Relaxed crystal structures

Zr5CSb3 (P63/mcm), no spin, relaxed in r2SCAN:
{"group": "P6_3/mcm", "cell": {"a": 8.41, "c": 5.87}, "sites": [["Zr", "4d", "1/3", "2/3", 0], ["Zr", "6g", 0.2203, 0, 0.25], ["Sb", "6g", 0.5959, 0, 0.25], ["C", "2b", 0, 0, 0]]}

Zr2BN (P4/mmm), relaxed in r2SCAN:
{"group": "P4/mmm", "cell": {"a": 3.345, "c": 4.738}, "sites": [["Zr", "1a", 0, 0, 0], ["Zr", "1d", 0.5, 0.5, 0.5], ["B", "1c", 0.5, 0.5, 0], ["N", "1b", 0, 0, 0.5]]}
